Relaxed structures: In0.0625Al0.5Ga0.4375Sb/Al0.25Ga0.75Sb on GaSb(110)

Each layer is strained to the substrate's lattice, and an alloy is one quasirandom cell.

Bulk In0.0625Al0.5Ga0.4375Sb, strained in its (110) plane (8 Al, 7 Ga, 1 In and 16 Sb atoms), relaxed in r2SCAN+rVV10:
32
Lattice="8.6394 0 0 0 12.218 0 0 0 8.764" pbc="T T T"
In 8.638 0.01 1.092
Sb 2.17 4.587 1.096
Sb 6.471 4.575 1.084
Ga 4.326 6.119 1.089
Al 8.635 6.126 1.091
Sb 2.247 10.618 1.085
Sb 6.399 10.608 1.096
Ga 4.328 12.214 1.089
Sb 4.321 1.494 3.286
Al 2.185 3.077 3.296
Al 6.456 3.074 3.295
Sb 4.326 7.605 3.286
Sb 8.627 7.641 3.286
Al 2.176 9.155 3.299
Ga 6.455 9.15 3.299
Sb 0.001 1.592 3.371
Al 8.635 0 5.485
Sb 2.171 4.599 5.476
Sb 6.468 4.587 5.486
Al 4.324 6.119 5.479
Al 8.634 6.127 5.482
Sb 2.171 10.684 5.49
Sb 6.469 10.671 5.479
Ga 4.326 12.212 5.483
Sb 8.629 1.604 7.589
Sb 4.328 1.508 7.668
Al 2.182 3.083 7.659
Ga 6.452 3.078 7.658
Sb 4.32 7.615 7.666
Sb 0 7.652 7.669
Ga 2.181 9.153 7.658
Ga 6.459 9.152 7.658

A superlattice of the two layers (24 Al, 38 Ga, 2 In and 64 Sb atoms), relaxed in r2SCAN:
128
Lattice="8.6394 0 0 0 12.218 0 0 0 34.8744" pbc="T T T"
In 0.002 0.009 1.083
Sb 2.166 4.571 1.103
Sb 6.474 4.568 1.106
Ga 4.322 6.103 1.09
Al 8.637 6.114 1.106
Sb 2.248 10.61 1.102
Sb 6.397 10.606 1.107
Ga 4.324 12.213 1.103
Sb 4.32 1.486 3.303
Al 2.184 3.065 3.305
Al 6.457 3.064 3.311
Sb 4.323 7.594 3.291
Sb 8.629 7.634 3.297
Al 2.177 9.147 3.313
Ga 6.454 9.143 3.307
Sb 0.001 1.58 3.376
Sb 2.17 4.59 5.483
Sb 6.469 4.58 5.497
Al 4.324 6.11 5.488
Al 8.635 6.118 5.49
Sb 2.169 10.675 5.502
Sb 6.469 10.662 5.488
Ga 4.325 12.202 5.497
Al 8.634 12.209 5.495
Sb 8.628 1.591 7.605
Sb 4.326 1.501 7.677
Al 2.179 3.073 7.665
Ga 6.453 3.069 7.668
Sb 0 7.642 7.676
Sb 4.319 7.604 7.677
Ga 2.181 9.144 7.667
Ga 6.458 9.143 7.666
In 8.638 0.005 9.884
Sb 2.166 4.576 9.865
Sb 6.473 4.567 9.856
Ga 4.324 6.105 9.865
Al 8.635 6.117 9.86
Sb 2.247 10.609 9.858
Sb 6.398 10.601 9.867
Ga 4.326 12.206 9.86
Sb 4.32 1.493 12.05
Al 2.185 3.075 12.068
Al 6.455 3.071 12.067
Sb 4.324 7.585 12.068
Sb 8.627 7.631 12.053
Al 2.177 9.14 12.065
Ga 6.452 9.137 12.064
Sb 0.001 1.593 12.167
Al 8.634 6.117 14.246
Sb 2.167 10.682 14.242
Sb 6.471 10.671 14.232
Ga 4.324 12.208 14.241
Sb 2.166 4.587 14.253
Sb 6.472 4.575 14.262
Al 4.324 6.114 14.276
Al 8.635 12.216 14.279
Sb 4.324 1.514 16.415
Sb 8.627 1.528 16.45
Al 2.158 3.059 16.427
Ga 6.47 3.054 16.425
Sb -0.001 7.652 16.424
Sb 4.319 7.653 16.44
Ga 2.163 9.176 16.422
Ga 6.475 9.175 16.423
Al 8.635 0.003 18.615
Sb 2.161 4.602 18.597
Sb 6.477 4.59 18.582
Ga 4.325 6.127 18.602
Ga 8.634 6.127 18.588
Sb 2.165 10.693 18.586
Sb 6.474 10.68 18.6
Ga 4.325 12.213 18.588
Sb 0.001 1.529 20.786
Sb 4.32 1.517 20.762
Al 2.163 3.068 20.773
Al 6.478 3.065 20.768
Sb 4.327 7.633 20.778
Sb 8.631 7.633 20.769
Al 2.161 9.17 20.767
Ga 6.476 9.165 20.773
Ga 4.322 0.01 22.944
Ga 8.638 0.01 22.949
Sb 2.164 4.599 22.948
Sb 6.477 4.597 22.945
Ga 4.323 6.123 22.948
Ga 8.638 6.124 22.946
Sb 2.16 10.702 22.946
Sb 6.48 10.696 22.94
Sb 4.323 1.539 25.108
Sb 8.638 1.551 25.095
Ga 2.165 3.075 25.106
Ga 6.477 3.075 25.104
Sb 4.321 7.647 25.104
Sb 0.001 7.651 25.108
Ga 2.165 9.173 25.104
Ga 6.477 9.172 25.106
Al 0 0.007 27.255
Ga 4.324 0.004 27.27
Sb 2.162 4.595 27.273
Sb 6.48 4.592 27.27
Ga 4.323 6.125 27.267
Ga 8.638 6.124 27.27
Sb 2.168 10.694 27.266
Sb 6.475 10.686 27.276
Sb 0.001 1.518 29.434
Al 2.162 3.058 29.45
Al 6.48 3.058 29.45
Sb 4.327 7.643 29.44
Sb 4.321 1.512 29.454
Sb 8.634 7.634 29.451
Al 2.161 9.176 29.452
Ga 6.48 9.171 29.454
Ga 4.322 0.002 31.636
Ga 8.638 0.004 31.602
Sb 2.17 4.603 31.616
Sb 6.473 4.599 31.62
Ga 4.324 6.12 31.597
Ga 8.638 6.122 31.63
Sb 2.162 10.696 31.642
Sb 6.479 10.688 31.633
Sb 0 1.611 33.69
Sb 4.323 1.524 33.806
Ga 2.184 3.086 33.782
Ga 6.458 3.086 33.785
Sb 0.001 7.642 33.798
Sb 4.321 7.601 33.776
Ga 2.181 9.142 33.786
Ga 6.461 9.141 33.786
